Relaxed structures from a DFT study of the CsCl-type NiAl(110) / CsCl-type IrAl(110) junction

They can include metastable forms and reference structures, such as a clean host or a free molecule. Learned potentials proposed many of the starting structures, and made any amorphous part.

The stack (20 Al, 10 Ir and 10 Ni atoms), relaxed in r2SCAN under constraints:
40
Lattice="5.0726 0 0 1.6909 4.7825 0 0 0 32" pbc="T T F"
Ni 1.691 1.196 6.5
Al 4.227 1.196 6.5
Al 2.536 3.587 6.5
Ni 5.073 3.587 6.5
Ni 0 0 8.496
Al 2.536 0 8.496
Al 0.845 2.391 8.496
Ni 3.382 2.391 8.496
Ni 1.697 1.199 10.476
Al 4.233 1.199 10.485
Al 2.542 3.59 10.485
Ni 5.079 3.591 10.476
Ni 0.009 0.005 12.463
Al 2.544 0.004 12.494
Al 0.854 2.396 12.494
Ni 3.39 2.396 12.463
Al 4.231 1.197 14.442
Al 2.54 3.588 14.442
Ni 1.695 1.196 14.532
Ni 5.077 3.588 14.532
Al 0.847 2.39 16.528
Al 4.229 4.781 16.528
Ir 3.383 2.39 16.577
Ir 1.693 4.781 16.577
Ir 1.691 1.194 18.719
Al 4.228 1.194 18.709
Al 2.537 3.585 18.709
Ir 5.073 3.585 18.72
Al 0.845 2.388 20.88
Ir 3.381 2.388 20.852
Ir 1.69 4.78 20.852
Al 4.226 4.779 20.88
Ir 1.689 1.192 23.009
Al 4.225 1.192 23.009
Al 2.534 3.583 23.009
Ir 5.071 3.583 23.009
Ir 3.38 2.387 25.16
Al 5.916 2.387 25.16
Al 4.225 4.778 25.16
Ir 6.761 4.778 25.16

One of the parted halves (10 Al and 10 Ni atoms), relaxed in r2SCAN with the first 8 atoms held:
20
Lattice="5.0726 0 0 1.6909 4.7825 0 0 0 32" pbc="T T F"
Ni 1.691 1.196 6.5
Al 4.227 1.196 6.5
Al 2.536 3.587 6.5
Ni 5.073 3.587 6.5
Ni 0 0 8.496
Al 2.536 0 8.496
Al 0.845 2.391 8.496
Ni 3.382 2.391 8.496
Ni 1.693 1.197 10.494
Al 4.228 1.197 10.484
Al 2.538 3.588 10.483
Ni 5.075 3.588 10.495
Ni 0 0 12.458
Al 2.538 0.001 12.496
Al 0.847 2.391 12.497
Ni 3.382 2.391 12.458
Ni 1.691 1.194 14.384
Ni 5.07 3.585 14.383
Al 4.226 1.194 14.526
Al 2.535 3.585 14.527

One of the parted halves (10 Al and 10 Ir atoms), relaxed in r2SCAN with the first 8 atoms held:
20
Lattice="5.0726 0 0 1.6909 4.7825 0 0 0 32" pbc="T T F"
Ir 1.689 1.192 23.009
Al 4.225 1.192 23.009
Al 2.534 3.583 23.009
Ir 5.071 3.583 23.009
Ir 3.38 2.387 25.16
Al 5.916 2.387 25.16
Al 4.225 4.778 25.16
Ir 6.761 4.778 25.16
Al 5.914 2.386 16.401
Al 4.227 4.78 16.401
Ir 3.378 2.389 16.67
Ir 1.69 4.776 16.67
Al 4.225 1.191 18.68
Al 2.534 3.583 18.682
Ir 1.689 1.191 18.771
Ir 5.07 3.583 18.771
Ir 3.379 2.387 20.875
Al 5.916 2.387 20.861
Al 4.225 4.778 20.861
Ir 6.761 4.779 20.875
